Relaxed structures from a DFT study of an O vacancy near the interface of amorphous Al2O3 on bixbyite In2O3(001)

They can include metastable forms and reference structures, such as a clean host or a free molecule. Learned potentials proposed many of the starting structures, and made any amorphous part.

A reaction's end (Al44In48O137), relaxed in r2SCAN:
229
Lattice="10.1571 0 0 0 10.1571 0 0 0 26.5713" pbc="T T T"
O 9.588 3.262 0.048
O 6.486 4.059 0.123
O 1.988 4.54 0.225
O 3.878 9.496 0.34
In 2.683 7.794 0.938
In 0.13 5.034 1.004
In 7.585 7.779 1.12
In 0.207 9.843 1.067
In 2.685 2.806 1.226
In 7.855 2.776 1.225
In 5.312 5.447 1.229
In 5.286 0.593 1.252
O 9.31 1.262 2.113
O 1.213 6.462 2.121
O 6.295 9.102 2.13
O 4.169 4.042 2.228
O 4 6.801 2.32
O 1.714 9.173 2.406
O 3.631 1.357 2.54
O 6.792 6.336 2.474
O 9.068 8.668 2.456
O 1.255 3.688 2.623
O 6.48 1.724 2.662
In 7.812 0.106 3.335
In 2.644 5.249 3.31
In 0.464 7.758 3.649
In 10.011 2.597 3.714
In 5.527 7.736 3.665
In 4.893 2.675 3.773
In 7.818 5.137 3.932
In 2.678 0.129 3.989
O 1.372 1.677 4.835
O 6.44 3.645 4.835
O 9.101 6.762 4.773
O 4.006 8.699 4.753
O 8.752 1.218 4.889
O 3.638 4.125 4.902
O 1.724 6.348 4.869
O 6.789 9.158 4.853
O 9.224 3.985 5.199
O 6.342 6.386 5.186
O 1.253 9.091 5.206
O 4.097 1.309 5.28
In 0.161 0.458 6.243
In 2.695 2.684 6.24
In 7.777 2.668 6.229
In 5.236 4.885 6.229
In 0.153 5.558 6.202
In 7.753 7.727 6.191
In 2.674 7.756 6.214
In 5.232 9.939 6.207
O 6.337 1.334 7.184
O 1.261 4.025 7.198
O 4.108 6.421 7.188
O 9.18 9.081 7.173
O 8.737 6.324 7.542
O 3.642 9.186 7.543
O 1.719 1.26 7.585
O 9.117 1.703 7.645
O 6.808 4.1 7.559
O 1.339 6.793 7.639
O 6.414 8.714 7.614
O 4.031 3.649 7.67
In 7.75 0.135 8.4
In 2.684 5.226 8.429
In 0.497 2.685 8.766
In 5.576 2.685 8.777
In 4.865 7.775 8.751
In 9.951 7.759 8.757
In 2.682 0.147 9.11
In 7.771 5.228 9.092
O 6.419 6.81 9.837
O 6.794 1.261 9.944
O 4.016 1.721 9.93
O 9.117 3.647 9.872
O 1.328 8.741 9.886
O 8.724 9.195 9.935
O 1.715 4.113 9.98
O 3.633 6.368 9.961
O 6.368 4.05 10.307
O 9.193 6.42 10.329
O 4.092 9.137 10.319
O 1.253 1.348 10.358
In 5.194 0.522 11.33
In 2.679 2.67 11.347
In 7.785 2.698 11.281
In 0.14 4.866 11.302
In 5.25 5.596 11.281
In 2.681 7.809 11.3
In 7.727 7.781 11.28
In 0.118 9.983 11.305
O 4.137 4.027 12.171
O 6.283 9.125 12.236
O 1.231 6.421 12.34
O 9.18 1.361 12.379
O 6.421 1.808 12.64
O 8.751 4.111 12.643
O 6.801 6.36 12.609
O 9.094 8.757 12.645
O 4.028 6.869 12.685
O 1.682 9.181 12.665
O 3.622 1.298 12.847
O 1.356 3.64 12.753
In 7.675 0.126 13.433
In 2.73 5.265 13.38
In 0.402 7.733 13.805
In 4.921 2.738 13.86
In 9.986 2.727 13.923
In 5.512 7.748 13.932
In 7.873 5.312 14.153
In 2.56 0.062 14.285
O 3.818 4.253 14.816
O 8.918 6.986 14.882
O 6.977 8.965 14.891
O 4.156 9.041 15.009
O 1.065 1.416 15.086
O 6.717 3.576 15.087
O 8.68 1.13 15.205
O 5.798 1.245 15.209
O 2.131 6.296 15.244
O 9.343 4.17 15.344
O 6.104 6.154 15.259
O 1.105 8.907 15.45
Al 7.251 2.005 15.788
Al 8 8.08 15.955
Al 4.775 0.141 16.095
Al 10.137 0.182 16.098
O 3.342 1.169 16.278
Al 6.03 4.746 16.259
Al 3.058 4.944 16.284
O 1.605 3.882 16.424
Al 1.916 2.1 16.731
Al 0.058 4.786 16.728
Al 1.679 7.325 16.663
O 9.136 9.071 16.931
O 4.633 4.102 17.124
O 0.124 6.518 17.21
O 7.468 4.883 17.393
O 7.064 7.612 17.364
O 0.626 1.092 17.536
O 7.306 2.069 17.556
O 2.874 6.147 17.635
O 5.582 9.906 17.586
O 1.464 8.524 18.023
O 9.768 3.951 18.33
Al 8.003 3.48 18.416
Al 7.584 6.325 18.406
Al 9.867 8.139 18.364
O 2.449 2.79 18.48
Al 4.169 3.215 18.564
Al 5.861 8.313 18.575
Al 6.515 0.824 18.716
O 4.147 8.03 18.987
Al 0.753 0.714 19.273
O 5.013 1.828 19.383
Al 1.096 3.595 19.374
Al 3.42 6.267 19.384
O 6.189 6.597 19.391
Al 2.592 8.732 19.355
O 8.893 6.963 19.454
O 6.822 9.417 19.603
O 9.743 9.54 19.619
O 6.926 3.919 19.717
O 4.28 4.585 19.658
O 2.454 0.283 19.768
O 7.719 1.459 20.038
O 0.298 2.195 20.174
O 1.881 4.846 20.329
O 2.11 7.316 20.278
Al 5.941 5.32 20.598
Al 8.236 9.849 20.664
Al 3.931 1.03 20.774
Al 6.486 2.578 20.912
O 4.294 6.289 21.215
Al 8.562 6.803 21.259
Al 3.67 4.261 21.423
O 3.098 2.489 21.52
Al 9.263 2.285 21.563
Al 1.658 6.187 21.634
O 5.54 1.233 21.734
O 7.311 5.687 21.728
O 5.44 3.956 21.785
O 7.894 8.391 21.804
O 3.734 9.516 21.773
O 9.161 0.558 22.026
O 10.051 6.142 22.004
O 7.757 2.965 22.101
Al 3.992 7.744 22.197
O 0.153 3.412 22.499
Al 1.827 2.867 22.826
O 2.526 4.688 22.759
O 1.486 0.991 22.944
O 2.394 7.376 22.851
Al 6.935 4.252 23.079
Al 2.929 0.017 23.201
Al 10.153 0.111 23.411
Al 9.953 4.975 23.399
Al 6.944 8.329 23.351
Al 5.73 1.208 23.478
O 5.222 7.773 23.488
O 0.11 8.604 23.951
O 6.9 10.054 24.005
O 4.104 0.948 24.118
O 6.128 5.421 24.148
O 6.172 2.747 24.166
O 8.432 4.684 24.171
O 7.952 7.399 24.43
Al 1.755 7.725 24.535
O 1.644 3.156 24.606
O 0.852 5.892 24.558
O 2.496 9.373 24.658
O 9.487 1.099 24.792
Al 4.839 6.385 24.877
Al 2.353 4.879 25.091
O 4.134 4.604 25.309
Al 7.487 5.817 25.252
Al 7.919 0.411 25.402
O 3.142 6.831 25.422
Al 9.445 7.81 25.385
Al 0.457 2.284 25.599
Al 5.284 3.281 25.583
Al 3.231 0.498 25.747
O 6.022 6.761 26.271
O 0.878 8.088 26.318
O 8.608 9.183 26.303
O 4.225 2.026 26.434
O 1.589 1.194 26.535
O 8.794 6.37 26.527
O 6.971 1.242 26.567

A reaction's end (Al44H2In48O137), relaxed in HSE06:
231
Lattice="10.1571 0 0 0 10.1571 0 0 0 26.5713" pbc="T T T"
O 1.575 1.123 0.039
O 6.987 1.315 0.043
O 9.649 3.342 0.06
O 2.128 4.377 0.107
O 6.52 4.048 0.156
O 3.911 9.506 0.336
In 0.358 5.295 0.378
In 2.783 7.794 0.944
In 7.603 7.745 1.141
In 0.23 9.796 1.107
In 5.318 0.581 1.274
In 2.69 2.747 1.291
In 5.368 5.4 1.261
In 7.91 2.846 1.36
O 1.343 6.428 1.976
O 9.342 1.173 2.127
O 6.323 9.059 2.13
H 9.134 5.189 2.238
O 4.21 4.003 2.254
H 9.651 5.739 2.342
O 4.077 6.769 2.332
O 1.748 9.115 2.41
O 6.846 6.293 2.507
O 9.104 8.59 2.453
O 3.642 1.299 2.567
O 6.451 1.628 2.74
O 1.368 3.599 2.705
In 7.83 0.076 3.347
In 2.655 5.194 3.281
In 0.512 7.692 3.615
In 10.003 2.59 3.684
In 5.545 7.714 3.675
In 4.885 2.626 3.802
In 2.67 0.105 4.013
In 7.718 5.085 4.051
O 1.725 6.32 4.823
O 9.108 6.73 4.773
O 4.018 8.673 4.766
O 8.754 1.19 4.906
O 1.348 1.641 4.856
O 6.395 3.589 4.915
O 3.636 4.097 4.926
O 6.799 9.117 4.86
O 9.2 3.974 5.21
O 6.324 6.357 5.224
O 1.253 9.052 5.199
O 4.075 1.276 5.312
In 0.158 0.433 6.238
In 7.779 2.625 6.246
In 2.674 2.666 6.239
In 0.149 5.539 6.192
In 2.675 7.73 6.204
In 7.768 7.711 6.194
In 5.233 9.913 6.213
In 5.204 4.848 6.265
O 6.334 1.303 7.203
O 1.252 4.014 7.209
O 4.091 6.399 7.203
O 9.182 9.065 7.185
O 1.708 1.246 7.601
O 6.804 4.074 7.585
O 8.739 6.311 7.55
O 1.333 6.774 7.62
O 6.414 8.693 7.617
O 3.638 9.159 7.553
O 9.116 1.678 7.662
O 4.014 3.628 7.698
In 7.746 0.117 8.407
In 2.673 5.214 8.437
In 0.491 2.672 8.771
In 5.577 2.673 8.786
In 9.955 7.745 8.753
In 4.859 7.761 8.752
In 2.683 0.138 9.11
In 7.769 5.217 9.097
O 6.413 6.801 9.846
O 6.798 1.26 9.949
O 4.017 1.712 9.947
O 9.121 3.644 9.887
O 1.326 8.73 9.889
O 8.727 9.182 9.936
O 1.705 4.107 9.99
O 3.629 6.364 9.969
O 6.368 4.047 10.322
O 9.194 6.412 10.33
O 4.088 9.135 10.322
O 1.258 1.342 10.365
In 5.199 0.52 11.325
In 2.677 2.674 11.349
In 7.787 2.701 11.285
In 0.143 4.869 11.31
In 5.252 5.598 11.287
In 2.682 7.808 11.302
In 7.728 7.776 11.277
In 0.117 9.98 11.296
O 4.127 4.04 12.184
O 6.293 9.132 12.228
O 9.183 1.364 12.382
O 1.235 6.422 12.363
O 6.42 1.808 12.633
O 6.802 6.364 12.614
O 9.095 8.761 12.637
O 8.762 4.116 12.658
O 4.029 6.875 12.693
O 1.68 9.186 12.662
O 1.367 3.65 12.768
O 3.617 1.319 12.858
In 7.682 0.133 13.419
In 2.737 5.275 13.403
In 4.924 2.758 13.84
In 0.398 7.752 13.799
In 9.991 2.738 13.925
In 5.514 7.762 13.925
In 7.886 5.321 14.162
In 2.546 0.079 14.275
O 3.885 4.314 14.839
O 8.931 6.987 14.886
O 6.981 8.972 14.868
O 4.163 9.094 14.988
O 1.062 1.43 15.097
O 6.726 3.601 15.075
O 8.675 1.138 15.199
O 5.794 1.298 15.198
O 6.135 6.187 15.271
O 2.131 6.297 15.267
O 9.36 4.167 15.367
O 1.104 8.92 15.438
Al 7.259 2.031 15.782
Al 7.988 8.078 15.934
Al 4.763 0.202 16.068
Al 10.136 0.189 16.097
Al 6 4.752 16.234
O 3.332 1.205 16.3
Al 3.083 4.977 16.305
O 1.632 3.909 16.451
Al 1.694 7.333 16.677
Al 1.902 2.12 16.757
Al 0.071 4.789 16.752
O 9.125 9.068 16.909
O 4.632 4.113 17.162
O 0.154 6.516 17.244
O 7.449 4.902 17.382
O 7.049 7.647 17.364
O 0.61 1.101 17.542
O 5.62 9.986 17.532
O 7.323 2.103 17.55
O 2.998 6.234 17.625
O 1.424 8.544 18.014
Al 9.824 8.134 18.34
Al 7.995 3.518 18.414
O 9.77 3.977 18.369
Al 7.466 6.327 18.404
O 2.41 2.817 18.523
Al 5.858 8.431 18.488
Al 4.133 3.235 18.596
Al 6.516 0.881 18.706
O 4.168 8.207 18.951
Al 0.721 0.714 19.278
Al 3.752 6.415 19.321
O 5.955 6.526 19.255
Al 2.563 8.754 19.319
O 4.992 1.835 19.384
O 8.779 6.975 19.445
Al 1.075 3.593 19.459
O 6.813 9.448 19.569
O 9.714 9.531 19.619
O 6.881 3.929 19.698
O 4.19 4.595 19.705
O 2.417 0.281 19.769
O 7.693 1.476 20.042
O 0.252 2.182 20.194
O 2.189 7.279 20.187
O 1.794 4.738 20.599
Al 5.89 5.301 20.605
Al 8.207 9.874 20.656
Al 3.917 1.005 20.768
Al 6.462 2.588 20.913
O 4.35 6.349 21.211
Al 8.507 6.84 21.264
O 3.073 2.433 21.49
Al 3.602 4.214 21.463
Al 1.576 6.296 21.51
Al 9.247 2.287 21.596
O 5.528 1.229 21.736
O 7.27 5.711 21.663
O 5.411 3.949 21.78
O 7.833 8.427 21.791
O 3.703 9.494 21.777
O 9.115 0.564 22.043
O 10.014 6.184 22.008
O 7.745 3.005 22.086
Al 3.98 7.738 22.229
O 0.166 3.382 22.547
Al 1.835 2.757 22.839
O 2.366 7.282 22.844
O 1.461 0.917 22.866
O 2.709 4.45 23.003
Al 6.896 4.267 23.078
Al 2.922 0.013 23.204
Al 6.889 8.41 23.348
Al 10.134 0.107 23.411
Al 9.951 4.951 23.377
Al 5.705 1.244 23.484
O 5.192 7.836 23.512
O 0.123 8.593 23.921
O 6.88 10.113 24.036
O 4.083 0.96 24.112
O 8.41 4.748 24.123
O 6.122 5.502 24.088
O 6.165 2.778 24.17
O 7.924 7.49 24.39
O 1.692 2.903 24.625
O 0.911 5.677 24.613
Al 1.794 7.709 24.582
O 2.481 9.382 24.662
O 9.49 1.088 24.813
Al 2.48 4.578 24.91
Al 4.845 6.389 24.927
Al 7.473 5.902 25.181
Al 9.398 7.923 25.346
Al 7.904 0.466 25.443
O 4.234 4.615 25.35
O 3.208 6.92 25.469
Al 0.457 2.235 25.684
Al 5.338 3.25 25.652
Al 3.232 0.508 25.762
O 6.071 6.743 26.286
O 0.857 7.982 26.263
O 8.6 9.224 26.328
O 8.794 6.434 26.419
O 4.232 2.004 26.45

A reaction's end (Al44H2In48O137), relaxed in HSE06:
231
Lattice="10.1571 0 0 0 10.1571 0 0 0 26.5713" pbc="T T T"
O 1.549 1.109 0.006
O 9.55 3.205 0.148
O 1.931 4.486 0.194
O 6.458 3.882 0.283
O 3.849 9.425 0.347
In 0.137 5.054 1.03
In 2.695 7.738 0.956
In 0.214 9.754 1.084
In 7.834 2.572 1.213
In 2.663 2.78 1.232
In 5.294 5.363 1.216
In 7.629 7.645 1.171
In 5.241 0.481 1.296
O 9.312 1.12 2.127
O 1.38 6.462 2.122
O 6.322 8.996 2.133
O 4.138 3.993 2.259
O 4.062 6.758 2.321
H 9.174 5.45 2.432
O 1.713 9.142 2.437
O 6.766 6.221 2.517
O 9.08 8.563 2.481
O 3.609 1.317 2.562
O 6.428 1.574 2.695
O 1.266 3.633 2.659
H 8.313 3.438 2.81
In 7.822 0.023 3.349
In 2.66 5.205 3.33
In 0.504 7.693 3.645
In 9.989 2.55 3.695
In 5.52 7.692 3.672
In 4.9 2.636 3.774
In 2.661 0.109 4.009
In 7.838 5.228 4.036
O 6.445 3.66 4.816
O 4.014 8.682 4.767
O 8.748 1.198 4.894
O 1.356 1.663 4.859
O 3.656 4.101 4.927
O 1.735 6.314 4.891
O 9.131 6.809 4.863
O 6.785 9.131 4.873
O 9.219 4.012 5.183
O 6.351 6.4 5.239
O 1.258 9.07 5.226
O 4.092 1.298 5.296
In 0.165 0.452 6.249
In 2.693 2.676 6.247
In 7.776 2.668 6.205
In 5.235 4.873 6.237
In 0.163 5.559 6.231
In 2.679 7.748 6.225
In 7.76 7.751 6.239
In 5.234 9.934 6.212
O 6.346 1.338 7.18
O 1.267 4.025 7.215
O 4.112 6.414 7.205
O 9.187 9.098 7.209
O 1.719 1.264 7.603
O 9.122 1.722 7.637
O 6.816 4.098 7.557
O 8.746 6.332 7.577
O 6.416 8.736 7.638
O 3.647 9.181 7.556
O 4.034 3.649 7.683
O 1.346 6.792 7.66
In 7.76 0.159 8.409
In 2.695 5.229 8.442
In 0.498 2.692 8.774
In 5.588 2.693 8.775
In 4.867 7.781 8.76
In 9.962 7.767 8.777
In 2.689 0.158 9.118
In 7.773 5.235 9.103
O 6.423 6.821 9.848
O 6.804 1.289 9.941
O 4.025 1.734 9.943
O 9.127 3.665 9.888
O 1.335 8.756 9.899
O 8.732 9.211 9.944
O 1.715 4.126 9.991
O 3.641 6.383 9.974
O 6.373 4.067 10.31
O 9.198 6.432 10.346
O 4.094 9.154 10.326
O 1.262 1.365 10.365
In 5.204 0.541 11.325
In 7.794 2.723 11.288
In 0.152 4.888 11.316
In 5.26 5.617 11.291
In 2.689 7.827 11.31
In 7.733 7.798 11.285
In 0.123 10.003 11.306
In 2.685 2.693 11.352
O 4.137 4.058 12.185
O 6.298 9.153 12.228
O 9.187 1.385 12.385
O 1.245 6.441 12.365
O 6.424 1.828 12.627
O 6.808 6.38 12.617
O 9.101 8.781 12.643
O 8.768 4.134 12.661
O 4.036 6.892 12.695
O 1.687 9.206 12.663
O 1.373 3.668 12.769
O 3.623 1.337 12.857
In 7.685 0.152 13.424
In 2.745 5.291 13.409
In 4.932 2.771 13.842
In 0.402 7.767 13.803
In 9.998 2.756 13.934
In 5.517 7.773 13.932
In 7.889 5.332 14.171
In 2.549 0.097 14.28
O 3.895 4.325 14.842
O 8.934 7 14.887
O 6.985 8.983 14.865
O 4.167 9.108 14.988
O 1.065 1.447 15.101
O 6.733 3.607 15.077
O 8.679 1.149 15.202
O 5.802 1.306 15.193
O 6.134 6.187 15.269
O 2.139 6.307 15.265
O 9.369 4.183 15.374
O 1.107 8.939 15.43
Al 7.263 2.039 15.791
Al 7.992 8.092 15.933
Al 4.766 0.218 16.067
Al 10.142 0.201 16.1
Al 6 4.753 16.238
O 3.334 1.218 16.298
Al 3.094 4.982 16.31
O 1.642 3.92 16.456
Al 1.711 7.338 16.681
Al 1.907 2.133 16.769
Al 0.081 4.797 16.765
O 9.128 9.077 16.908
O 4.635 4.112 17.171
O 0.171 6.526 17.245
O 7.038 7.655 17.349
O 7.452 4.902 17.382
O 0.613 1.112 17.547
O 5.628 10.006 17.526
O 7.328 2.114 17.558
O 3.022 6.247 17.616
O 1.431 8.566 17.995
Al 9.832 8.14 18.333
Al 8.005 3.526 18.426
O 9.781 3.988 18.383
Al 7.452 6.334 18.391
O 2.412 2.827 18.536
Al 5.861 8.45 18.475
Al 4.136 3.244 18.614
Al 6.517 0.891 18.714
O 4.178 8.228 18.942
O 5.94 6.517 19.24
Al 0.721 0.721 19.285
Al 3.783 6.428 19.318
Al 2.571 8.766 19.302
O 4.99 1.84 19.396
O 8.766 6.982 19.421
Al 1.084 3.598 19.487
O 6.822 9.45 19.561
O 9.72 9.531 19.616
O 6.894 3.933 19.713
O 4.194 4.597 19.727
O 2.414 0.286 19.783
O 7.688 1.472 20.045
O 2.191 7.271 20.13
O 0.252 2.185 20.202
O 1.808 4.737 20.635
Al 5.888 5.301 20.615
Al 8.213 9.882 20.657
Al 3.914 1.021 20.791
Al 6.474 2.584 20.925
O 4.368 6.371 21.202
Al 8.492 6.844 21.235
O 3.065 2.437 21.535
Al 3.605 4.219 21.506
Al 1.556 6.328 21.463
Al 9.284 2.297 21.632
O 5.528 1.235 21.749
O 7.255 5.73 21.679
O 5.425 3.945 21.795
O 7.834 8.428 21.777
O 3.714 9.506 21.787
O 9.996 6.197 21.947
O 9.144 0.562 22.044
O 7.758 2.987 22.103
Al 3.988 7.741 22.232
O 0.193 3.417 22.549
O 2.352 7.314 22.767
Al 1.861 2.815 22.934
O 1.46 0.957 22.973
Al 6.895 4.228 23.099
O 2.785 4.455 23.084
Al 2.911 0.005 23.21
Al 6.896 8.356 23.33
Al 10.128 0.097 23.436
Al 9.951 4.999 23.358
Al 5.692 1.212 23.497
O 5.201 7.775 23.522
O 0.115 8.586 23.948
O 6.865 10.056 23.999
O 4.068 0.941 24.136
O 8.416 4.726 24.114
O 6.106 5.415 24.145
O 6.143 2.742 24.204
O 7.942 7.453 24.38
O 0.884 5.851 24.491
Al 1.752 7.646 24.509
O 2.515 9.299 24.637
O 1.602 3.038 24.698
O 9.442 1.06 24.826
Al 4.841 6.338 24.933
Al 2.4 4.774 25.035
Al 7.502 5.891 25.172
Al 7.886 0.331 25.414
O 3.146 6.77 25.372
Al 9.441 7.817 25.38
O 4.203 4.584 25.552
Al 0.405 2.23 25.685
Al 5.292 3.187 25.686
Al 3.193 0.44 25.766
O 6.07 6.692 26.289
O 0.884 8.037 26.312
O 8.603 9.14 26.335
O 8.802 6.37 26.438
O 4.185 1.937 26.472
O 6.891 1.126 26.56

A reaction's end (Al44In48O137), relaxed in HSE06:
229
Lattice="10.1571 0 0 0 10.1571 0 0 0 26.5713" pbc="T T T"
O 6.967 1.221 0.003
O 9.571 3.258 0.06
O 6.426 4.013 0.18
O 1.957 4.511 0.239
O 3.866 9.51 0.36
In 0.114 5.012 1.047
In 2.682 7.802 0.952
In 7.599 7.78 1.136
In 0.206 9.851 1.086
In 2.689 2.803 1.245
In 7.842 2.756 1.219
In 5.285 0.59 1.258
In 5.327 5.45 1.258
O 9.308 1.266 2.132
O 1.211 6.454 2.134
O 6.303 9.102 2.135
O 4.159 4.054 2.246
O 4.002 6.803 2.325
O 1.708 9.177 2.419
O 6.795 6.349 2.488
O 9.071 8.677 2.473
O 3.636 1.359 2.556
O 1.266 3.678 2.647
O 6.475 1.717 2.668
In 7.811 0.111 3.345
In 2.644 5.249 3.322
In 10.015 2.596 3.73
In 5.532 7.744 3.673
In 0.468 7.755 3.657
In 4.895 2.68 3.78
In 7.828 5.141 3.939
In 2.681 0.131 4.001
O 1.374 1.673 4.848
O 6.443 3.65 4.838
O 9.108 6.763 4.785
O 4.011 8.704 4.76
O 8.756 1.221 4.896
O 3.645 4.123 4.913
O 1.727 6.35 4.876
O 6.79 9.16 4.859
O 9.226 3.987 5.209
O 6.346 6.391 5.192
O 1.26 9.092 5.212
O 4.101 1.312 5.286
In 0.165 0.458 6.249
In 2.7 2.685 6.247
In 7.779 2.671 6.233
In 5.24 4.888 6.232
In 0.157 5.56 6.21
In 7.756 7.73 6.196
In 2.678 7.757 6.219
In 5.235 9.943 6.214
O 6.345 1.336 7.186
O 1.269 4.028 7.202
O 4.109 6.421 7.192
O 9.181 9.084 7.176
O 8.742 6.329 7.547
O 3.647 9.185 7.547
O 1.721 1.263 7.591
O 9.123 1.703 7.644
O 6.809 4.101 7.56
O 1.341 6.793 7.639
O 6.415 8.721 7.614
O 4.037 3.654 7.674
In 7.754 0.14 8.4
In 2.688 5.229 8.431
In 0.5 2.688 8.767
In 5.581 2.689 8.777
In 4.867 7.777 8.751
In 9.954 7.762 8.757
In 2.685 0.149 9.112
In 7.774 5.23 9.093
O 6.419 6.81 9.834
O 6.797 1.271 9.938
O 4.021 1.72 9.931
O 9.121 3.651 9.873
O 1.331 8.745 9.886
O 8.729 9.196 9.927
O 1.714 4.116 9.977
O 3.637 6.375 9.958
O 6.372 4.054 10.302
O 9.196 6.421 10.324
O 4.091 9.141 10.316
O 1.259 1.351 10.355
In 5.199 0.526 11.324
In 2.684 2.676 11.344
In 7.784 2.704 11.28
In 0.143 4.87 11.3
In 5.252 5.598 11.277
In 2.685 7.812 11.299
In 7.728 7.784 11.272
In 0.121 9.988 11.297
O 4.136 4.034 12.167
O 6.295 9.134 12.222
O 1.237 6.422 12.347
O 9.177 1.363 12.374
O 6.42 1.807 12.634
O 8.755 4.115 12.635
O 6.801 6.364 12.597
O 9.097 8.765 12.626
O 1.357 3.645 12.743
O 4.031 6.868 12.679
O 1.682 9.184 12.656
O 3.624 1.304 12.842
In 7.678 0.126 13.425
In 2.737 5.267 13.382
In 0.393 7.745 13.787
In 4.919 2.729 13.856
In 9.992 2.726 13.911
In 5.52 7.746 13.921
In 7.873 5.309 14.143
In 2.564 0.056 14.277
O 3.82 4.244 14.81
O 8.917 6.983 14.856
O 6.986 8.955 14.872
O 4.171 9.051 14.98
O 1.058 1.403 15.07
O 6.716 3.573 15.085
O 8.675 1.124 15.198
O 5.797 1.25 15.211
O 6.118 6.148 15.244
O 2.142 6.277 15.249
O 9.342 4.16 15.326
O 1.103 8.895 15.431
Al 7.252 2.003 15.788
Al 8.001 8.066 15.942
Al 4.777 0.137 16.085
Al 10.14 0.171 16.085
Al 6.027 4.744 16.249
O 3.335 1.154 16.251
Al 3.052 4.928 16.281
O 1.599 3.863 16.414
Al 1.916 2.085 16.718
Al 0.052 4.769 16.714
Al 1.665 7.293 16.665
O 9.139 9.058 16.913
O 4.63 4.102 17.12
O 0.105 6.5 17.19
O 7.458 4.883 17.393
O 7.064 7.61 17.358
O 0.637 1.073 17.524
O 7.303 2.065 17.557
O 2.849 6.121 17.639
O 5.571 9.904 17.586
O 1.458 8.496 18.021
O 9.761 3.94 18.314
Al 7.995 3.481 18.41
Al 7.588 6.327 18.402
Al 9.86 8.143 18.355
O 2.451 2.78 18.466
Al 4.169 3.213 18.561
Al 5.856 8.307 18.576
Al 6.506 0.824 18.718
O 4.143 8.004 18.976
Al 0.758 0.711 19.264
Al 2.596 8.719 19.345
O 5.008 1.826 19.383
Al 1.097 3.593 19.351
Al 3.371 6.235 19.392
O 6.207 6.602 19.4
O 8.897 6.964 19.448
O 6.82 9.419 19.596
O 9.739 9.545 19.603
O 6.932 3.915 19.722
O 4.287 4.579 19.656
O 2.456 0.269 19.761
O 7.715 1.456 20.048
O 0.298 2.196 20.157
O 1.885 4.874 20.267
O 2.115 7.328 20.298
Al 5.942 5.322 20.596
Al 8.239 9.847 20.656
Al 3.925 1.03 20.777
Al 6.482 2.58 20.918
O 4.285 6.277 21.215
Al 8.563 6.8 21.253
Al 3.679 4.259 21.415
Al 9.252 2.279 21.546
O 3.093 2.493 21.512
Al 1.667 6.179 21.637
O 5.528 1.242 21.739
O 7.312 5.686 21.728
O 5.443 3.96 21.787
O 7.894 8.391 21.798
O 3.733 9.52 21.782
O 9.175 0.553 22.018
O 10.056 6.141 21.996
O 7.751 2.958 22.11
Al 3.986 7.739 22.192
O 0.14 3.412 22.476
O 2.494 4.688 22.704
Al 1.812 2.875 22.81
O 2.401 7.369 22.863
O 1.492 0.999 22.956
Al 6.943 4.257 23.083
Al 2.935 0.024 23.21
Al 6.94 8.341 23.343
Al 0.001 0.121 23.415
Al 9.969 4.974 23.392
Al 5.727 1.221 23.482
O 5.226 7.764 23.479
O 0.121 8.617 23.965
O 6.898 10.063 24.002
O 4.107 0.953 24.13
O 6.166 2.755 24.18
O 8.443 4.71 24.164
O 6.136 5.419 24.165
O 7.956 7.436 24.434
Al 1.765 7.728 24.544
O 1.613 3.182 24.59
O 0.865 5.898 24.555
O 2.506 9.376 24.665
O 9.483 1.105 24.794
Al 4.836 6.373 24.888
Al 2.33 4.883 25.123
Al 7.502 5.861 25.231
O 4.11 4.603 25.278
Al 7.92 0.408 25.402
Al 9.455 7.832 25.397
O 3.145 6.835 25.453
Al 0.451 2.296 25.604
Al 5.26 3.285 25.587
Al 3.225 0.504 25.757
O 6.027 6.741 26.28
O 0.884 8.104 26.333
O 8.617 9.194 26.321
O 4.209 2.027 26.443
O 1.58 1.207 26.541
O 8.797 6.387 26.526
